Relaxed structures from a DFT study of interstitial F in a stack of orthorhombic Hf0.5Zr0.5O2 between W(001) electrodes with 6.0 more O per nm²

They can include metastable forms and reference structures, such as a clean host or a free molecule. Learned potentials proposed many of the starting structures, and made any amorphous part.

A periodic cell (FHf30O136W78Zr30), relaxed in r2SCAN:
275
Lattice="11.3919 0 0 0.3881 11.6729 0 0.3466 0.543 26.3883" pbc="T T T"
W 9.266 4.938 -0.001
W 6.697 6.865 0.034
W 4.071 8.716 0.043
W 8.48 9.444 0.029
W 9.905 0.384 0.108
W 2.959 1.499 0.095
W 0.42 3.187 0.071
W 2.28 5.904 0.075
W 7.028 4.564 1.545
W 1.89 8.185 1.548
W 6.28 9.122 1.544
W 7.715 0.068 1.586
W 0.719 0.918 1.56
W 5.173 1.975 1.559
W 9.554 2.681 1.597
W 2.615 3.731 1.581
W 11.399 5.398 1.603
W 4.458 6.452 1.576
W 8.901 7.194 1.566
W 10.683 9.855 1.554
W 3.741 10.934 1.582
W 2.969 1.455 3.144
W 6.665 6.824 3.149
W 1.514 10.4 3.149
W 9.922 0.499 3.194
W 7.37 2.318 3.189
W 0.384 3.199 3.183
W 4.822 4.142 3.155
W 9.205 4.987 3.171
W 2.238 5.924 3.179
W 11.068 7.688 3.165
W 4.091 8.636 3.162
W 8.503 9.501 3.158
W 5.928 11.334 3.151
W 0.748 0.98 4.675
W 5.182 1.882 4.714
W 9.555 2.761 4.748
W 2.597 3.69 4.674
W 7.003 4.536 4.723
W 11.405 5.46 4.717
W 4.449 6.369 4.656
W 8.854 7.259 4.684
W 1.888 8.159 4.666
W 6.294 9.062 4.666
W 10.714 9.957 4.683
W 3.735 10.857 4.681
W 8.12 11.756 4.771
W 2.915 1.392 6.173
W 9.931 0.596 6.315
W 0.399 3.288 6.326
W 4.799 4.08 6.322
W 9.188 5.008 6.288
W 2.23 5.902 6.299
W 6.618 6.797 6.26
W 11.07 7.723 6.277
W 4.088 8.609 6.315
W 8.559 9.52 6.288
W 1.573 10.391 6.262
W 5.922 11.233 6.285
W 7.339 2.279 6.421
W 4.405 6.398 7.639
W 6.347 9.076 7.748
W 0.8 0.928 7.753
W 4.932 1.644 7.778
W 2.646 3.526 7.773
W 8.735 7.213 7.803
W 1.796 8.045 7.771
W 10.826 10.082 7.758
W 7.113 4.665 7.912
W 11.263 5.694 7.912
W 3.646 10.975 7.932
W 9.75 2.985 7.955
W 8.36 11.554 8.06
O 6.762 1.542 8.504
O 1.64 2.081 9.315
O 8.359 3.913 9.349
O 9.863 6.396 9.301
O 11.839 11.5 9.324
O 4.087 0.781 9.448
O 9.026 1.047 9.542
O 2.909 4.27 9.545
O 4.228 6.77 9.537
O 7.801 7.851 9.545
O 10.613 9.099 9.461
O 5.498 9.357 9.505
O 6.332 5.341 9.758
O 1.781 8.065 9.774
O 3.075 10.336 9.764
O 10.662 3.115 9.88
O 0.66 5.593 9.875
O 8.195 10.601 9.944
F 5.218 3.12 10.23
Zr 1.847 0.36 10.489
Zr 8.137 5.92 10.489
Zr 3.677 8.518 10.504
Zr 10.235 10.866 10.527
Zr 1.107 3.763 10.598
Zr 11.333 7.438 10.56
Zr 4.439 5.073 10.685
Zr 8.92 2.512 10.896
Zr 7.047 9.193 10.914
Zr 5.172 1.236 11.129
O 7.119 1.861 11.833
O 1.306 2.008 11.937
O 8.254 4.348 11.944
O 9.811 6.512 11.891
O 3.733 6.715 11.939
O 10.643 9.086 11.922
O 0.76 11.235 11.854
O 6.245 11.174 11.87
O 2.902 4.198 12.006
O 5.251 8.808 11.97
O 3.404 0.475 12.122
O 7.325 7.277 12.131
O 9.311 0.35 12.265
O 1.081 7.386 12.426
O 2.865 9.498 12.352
O 0.48 4.702 12.498
O 5.625 5.07 12.474
O 10.082 2.736 12.594
O 8.166 9.728 12.594
O 4.871 2.436 12.748
Hf 0.969 9.391 13.13
Hf 11.158 1.091 13.195
Hf 6.653 3.492 13.239
Hf 9.978 4.737 13.212
Hf 2.142 5.82 13.188
Hf 5.431 7.03 13.201
Hf 9.185 8.068 13.201
Hf 4.56 10.413 13.171
Hf 7.885 11.709 13.191
Hf 2.901 2.464 13.276
O 7.286 1.75 14.413
O 5.199 8.754 14.447
O 0.712 11.062 14.413
O 6.095 11.262 14.402
O 1.226 1.89 14.494
O 2.769 4.077 14.547
O 8.167 4.255 14.473
O 9.702 6.405 14.465
O 3.693 6.565 14.47
O 10.603 8.899 14.463
O 7.918 8.136 14.915
O 1.655 8.476 14.94
O 3.432 10.51 14.899
O 9.988 1.142 14.963
O 3.656 1.459 14.987
O 10.6 3.846 15.041
O 1.037 5.837 14.995
O 6.13 6.149 14.964
O 8.545 10.85 14.983
O 5.558 3.523 15.058
Zr 5.562 1.47 15.717
Zr 8.919 2.688 15.741
Zr 3.514 8.449 15.749
Zr 6.851 9.692 15.71
Zr 2.008 0.346 15.794
Zr 1.067 3.824 15.828
Zr 4.414 5.034 15.798
Zr 7.997 6.126 15.765
Zr 11.356 7.367 15.763
Zr 10.435 10.802 15.752
O 7.373 1.946 16.992
O 8.269 4.454 17.027
O 9.801 6.639 17.02
O 5.336 8.966 17.006
O 10.722 9.13 17.014
O 0.835 11.318 16.992
O 6.218 11.459 16.977
O 1.383 2.141 17.075
O 2.906 4.317 17.117
O 3.796 6.81 17.057
O 3.164 0.414 17.547
O 4.93 2.445 17.511
O 10.092 2.753 17.514
O 5.615 5.095 17.526
O 7.361 7.134 17.521
O 1.14 7.411 17.519
O 2.883 9.504 17.457
O 8.045 9.75 17.466
O 9.814 11.804 17.522
O 0.456 4.824 17.559
Hf 7.908 11.755 18.238
Hf 11.155 1.19 18.296
Hf 3.059 2.44 18.347
Hf 6.661 3.505 18.258
Hf 9.942 4.767 18.293
Hf 5.477 7.089 18.32
Hf 9.071 8.183 18.281
Hf 1.005 9.437 18.259
Hf 4.625 10.499 18.275
Hf 2.166 5.853 18.373
O 7.286 1.753 19.538
O 10.602 8.921 19.537
O 0.716 11.087 19.509
O 6.144 11.227 19.521
O 1.264 1.878 19.639
O 8.177 4.237 19.562
O 9.669 6.431 19.564
O 3.702 6.526 19.632
O 5.173 8.748 19.561
O 2.723 4.048 19.687
O 9.99 1.196 20.017
O 3.739 1.442 20.046
O 5.478 3.514 19.962
O 10.647 3.83 20.008
O 7.921 8.192 20.023
O 1.679 8.466 19.961
O 3.446 10.495 20.011
O 8.569 10.819 19.984
O 1.011 5.841 20.108
O 6.138 6.146 20.052
Zr 5.629 1.449 20.791
Zr 8.938 2.725 20.842
Zr 11.334 7.408 20.817
Zr 10.417 10.831 20.769
Zr 4.446 4.965 20.911
Zr 7.979 6.169 20.863
Zr 3.496 8.49 20.866
Zr 6.888 9.725 20.881
Zr 2.453 12.02 20.852
Zr 1.033 3.801 20.989
O 0.856 11.271 22.037
O 8.284 4.496 22.144
O 9.843 6.678 22.148
O 5.335 9.028 22.143
O 10.714 9.208 22.11
O 6.277 11.51 22.094
O 7.446 1.994 22.192
O 3.793 6.846 22.239
O 1.455 2.114 22.294
O 2.935 4.334 22.336
O 5.011 2.604 22.389
O 10.336 2.926 22.415
O 1.245 7.615 22.441
O 5.76 5.172 22.499
O 2.882 9.584 22.54
O 8.171 9.859 22.537
O 9.848 12.003 22.472
O 0.503 5.021 22.639
O 7.395 7.301 22.563
O 3.675 12.124 22.575
Hf 11.13 1.192 23.23
Hf 2.154 6.068 23.342
Hf 0.976 9.584 23.315
Hf 3.286 2.398 23.394
Hf 6.665 3.546 23.399
Hf 9.958 4.841 23.358
Hf 5.552 7.109 23.363
Hf 9.151 8.243 23.435
Hf 4.629 10.508 23.448
Hf 7.944 11.812 23.408
O 9.348 6.382 24.64
O 10.849 8.769 24.605
O 6.298 11.014 24.59
O 0.938 11.319 24.581
O 5.083 3.756 24.697
O 8.279 3.899 24.713
O 5.019 8.604 24.668
O 6.969 1.676 24.846
O 3.627 5.922 24.837
O 4.136 1.241 24.921
O 10.232 1.812 24.863
O 9.141 11.064 24.888
O 2.058 2.922 25.004
O 6.311 6.186 25.016
O 1.418 7.165 25.01
O 11.001 4.513 25.089
O 7.961 8.618 25.073
O 3.244 10.274 25.052
W 5.157 4.832 26.274
W 6.228 12.03 26.282
W 7.736 2.892 26.376
W 11.517 8.131 26.382
W 1.875 10.915 26.377

A periodic cell (Hf30O136W78Zr30), relaxed in r2SCAN:
274
Lattice="11.3919 0 0 0.3881 11.6729 0 0.3466 0.543 26.3883" pbc="T T T"
W 9.739 0.224 0.012
W 6.608 6.813 0.021
W 3.976 8.641 0.049
W 8.369 9.373 0.042
W 2.861 1.387 0.097
W 0.332 3.088 0.059
W 2.201 5.832 0.096
W 5.082 1.917 1.539
W 6.932 4.521 1.531
W 8.813 7.131 1.549
W 6.186 9.056 1.543
W 10.607 9.772 1.54
W 0.638 0.842 1.556
W 9.473 2.603 1.572
W 2.522 3.638 1.579
W 11.316 5.31 1.595
W 4.378 6.384 1.577
W 1.798 8.106 1.552
W 3.658 10.851 1.586
W 8.001 11.673 1.566
W 9.845 0.418 3.13
W 7.281 2.256 3.14
W 4.728 4.077 3.147
W 9.124 4.918 3.141
W 6.579 6.76 3.148
W 8.417 9.421 3.147
W 2.88 1.38 3.161
W 0.292 3.123 3.184
W 2.153 5.843 3.185
W 10.988 7.606 3.159
W 4.004 8.566 3.179
W 1.434 10.325 3.152
W 5.838 11.259 3.154
W 0.667 0.906 4.675
W 5.09 1.816 4.682
W 9.477 2.687 4.706
W 2.503 3.603 4.692
W 6.917 4.492 4.692
W 11.321 5.379 4.717
W 4.356 6.291 4.668
W 8.776 7.186 4.686
W 1.805 8.091 4.672
W 6.214 8.987 4.665
W 10.629 9.875 4.651
W 3.659 10.795 4.696
W 8.046 11.672 4.71
W 9.875 0.451 6.229
W 2.864 1.364 6.23
W 7.292 2.242 6.263
W 0.222 3.199 6.344
W 4.723 3.978 6.334
W 9.095 4.969 6.255
W 2.154 5.82 6.317
W 6.528 6.721 6.278
W 10.999 7.649 6.271
W 4.021 8.548 6.341
W 8.456 9.459 6.3
W 1.498 10.328 6.275
W 5.871 11.196 6.304
W 0.715 0.918 7.744
W 4.355 6.305 7.669
W 6.252 8.994 7.745
W 10.691 9.966 7.692
W 5.114 1.538 7.813
W 2.49 3.499 7.778
W 8.676 7.141 7.792
W 1.744 7.993 7.771
W 9.213 2.609 7.851
W 7.034 4.549 7.907
W 11.267 5.615 7.921
W 3.577 10.986 7.919
W 8.307 11.689 8.08
O 6.396 1.205 9.287
O 1.485 2.143 9.265
O 8.328 3.733 9.34
O 9.853 6.334 9.285
O 9.072 1.15 9.444
O 10.602 9.076 9.44
O 11.844 11.584 9.393
O 3.866 0.883 9.459
O 7.73 7.776 9.544
O 5.496 9.389 9.522
O 3.12 4.072 9.582
O 4.295 6.739 9.569
O 6.277 5.023 9.821
O 1.794 8.058 9.767
O 3.046 10.357 9.777
O 0.728 5.615 9.865
O 8.254 10.618 9.948
O 10.674 3.271 10.405
Zr 1.869 0.432 10.475
Zr 8.1 5.868 10.459
Zr 11.327 7.425 10.541
Zr 3.689 8.537 10.502
Zr 10.279 10.855 10.519
Zr 1.16 3.821 10.663
Zr 4.423 5.084 10.822
Zr 7.074 9.216 10.901
Zr 5.244 1.181 10.963
Zr 8.983 2.494 11.01
O 7.118 1.866 11.939
O 8.265 4.338 11.936
O 9.798 6.526 11.854
O 10.673 9.121 11.893
O 6.266 11.192 11.872
O 0.805 11.272 11.889
O 1.385 2.058 11.958
O 2.822 4.366 12.043
O 3.763 6.781 11.967
O 5.284 8.856 11.975
O 4.802 2.812 12.122
O 7.357 7.322 12.121
O 9.341 0.422 12.183
O 3.458 0.517 12.172
O 1.071 7.427 12.414
O 2.9 9.512 12.358
O 5.703 5.188 12.521
O 0.481 4.754 12.593
O 8.21 9.771 12.575
O 9.974 2.722 12.884
Hf 0.998 9.441 13.115
Hf 11.208 1.134 13.239
Hf 3.005 2.517 13.214
Hf 6.67 3.523 13.204
Hf 9.987 4.765 13.219
Hf 2.132 5.919 13.248
Hf 5.476 7.111 13.227
Hf 9.213 8.095 13.179
Hf 4.579 10.472 13.169
Hf 7.908 11.744 13.182
O 7.304 1.789 14.438
O 10.635 8.944 14.447
O 0.755 11.102 14.424
O 6.151 11.287 14.401
O 1.29 1.948 14.485
O 2.812 4.11 14.543
O 8.148 4.321 14.471
O 9.744 6.449 14.451
O 3.731 6.615 14.489
O 5.235 8.808 14.473
O 3.762 1.473 14.847
O 5.491 3.516 14.906
O 7.947 8.168 14.891
O 1.698 8.504 14.921
O 3.464 10.546 14.912
O 10.061 1.155 15.032
O 6.152 6.202 15.008
O 8.596 10.89 14.975
O 10.616 3.943 15.118
O 1.094 5.884 15.064
Zr 5.614 1.486 15.736
Zr 8.964 2.737 15.708
Zr 6.901 9.724 15.709
Zr 2.055 0.4 15.773
Zr 1.116 3.862 15.821
Zr 4.45 5.067 15.781
Zr 8.034 6.159 15.765
Zr 11.384 7.422 15.764
Zr 3.551 8.489 15.759
Zr 10.475 10.828 15.763
O 7.43 1.983 16.992
O 8.317 4.483 17.023
O 9.847 6.671 17.013
O 5.392 8.999 17.02
O 10.779 9.159 17.014
O 0.908 11.35 16.993
O 6.285 11.486 16.986
O 1.445 2.173 17.065
O 2.955 4.354 17.114
O 3.838 6.843 17.067
O 3.26 0.46 17.483
O 4.98 2.506 17.468
O 10.13 2.773 17.522
O 5.673 5.118 17.5
O 7.414 7.167 17.531
O 1.185 7.45 17.524
O 2.941 9.534 17.475
O 8.111 9.779 17.459
O 0.52 4.841 17.591
O 9.879 11.808 17.558
Hf 11.206 1.223 18.292
Hf 3.114 2.479 18.337
Hf 6.722 3.541 18.256
Hf 10.003 4.787 18.279
Hf 5.524 7.117 18.318
Hf 9.126 8.213 18.286
Hf 1.062 9.475 18.265
Hf 4.683 10.533 18.277
Hf 7.972 11.779 18.251
Hf 2.217 5.893 18.369
O 7.342 1.782 19.539
O 10.66 8.959 19.536
O 0.778 11.123 19.519
O 6.206 11.244 19.531
O 1.326 1.912 19.627
O 8.231 4.273 19.562
O 9.734 6.461 19.552
O 3.758 6.553 19.639
O 5.234 8.773 19.577
O 2.782 4.076 19.682
O 5.524 3.538 19.942
O 10.052 1.231 20.028
O 3.803 1.454 20.01
O 10.698 3.867 20.013
O 6.196 6.165 20.044
O 7.984 8.227 20.03
O 1.738 8.5 19.966
O 3.498 10.53 19.999
O 8.625 10.85 20.003
O 1.08 5.876 20.123
Zr 5.686 1.467 20.788
Zr 8.988 2.758 20.841
Zr 8.044 6.195 20.838
Zr 11.397 7.446 20.813
Zr 10.477 10.869 20.776
Zr 4.499 4.985 20.905
Zr 3.556 8.529 20.868
Zr 6.951 9.758 20.916
Zr 2.509 12.055 20.851
Zr 1.098 3.826 20.975
O 9.899 6.712 22.133
O 10.771 9.242 22.106
O 0.915 11.313 22.052
O 6.371 11.559 22.106
O 7.503 2.042 22.199
O 8.327 4.532 22.151
O 5.382 9.094 22.173
O 1.526 2.149 22.277
O 2.982 4.364 22.329
O 3.85 6.888 22.256
O 5.057 2.634 22.358
O 10.385 2.957 22.412
O 5.797 5.197 22.499
O 7.446 7.338 22.53
O 1.3 7.656 22.453
O 2.926 9.639 22.52
O 9.904 12.03 22.49
O 3.362 0.484 22.56
O 0.552 5.047 22.635
O 8.24 9.895 22.579
Hf 11.19 1.245 23.236
Hf 10.015 4.876 23.327
Hf 2.195 6.083 23.332
Hf 5.62 7.147 23.335
Hf 1.027 9.617 23.31
Hf 3.358 2.428 23.418
Hf 6.686 3.569 23.412
Hf 9.197 8.254 23.432
Hf 8.013 11.863 23.432
Hf 4.64 10.548 23.502
O 4.994 3.697 24.638
O 9.379 6.395 24.614
O 10.887 8.769 24.596
O 6.375 10.997 24.597
O 0.908 11.328 24.606
O 5.022 8.583 24.687
O 6.984 1.724 24.795
O 8.271 3.971 24.782
O 4.132 1.142 24.927
O 10.252 1.824 24.851
O 3.562 5.822 24.886
O 2.006 2.807 24.992
O 6.27 6.147 24.983
O 1.361 7.07 25.016
O 7.946 8.605 25.05
O 3.169 10.201 25.039
O 9.248 11.168 24.999
O 10.969 4.463 25.072
W 5.063 4.761 26.255
W 9.522 5.418 26.342
W 6.139 11.968 26.297
W 7.678 2.878 26.373
W 11.437 8.031 26.372
W 1.804 10.904 26.384
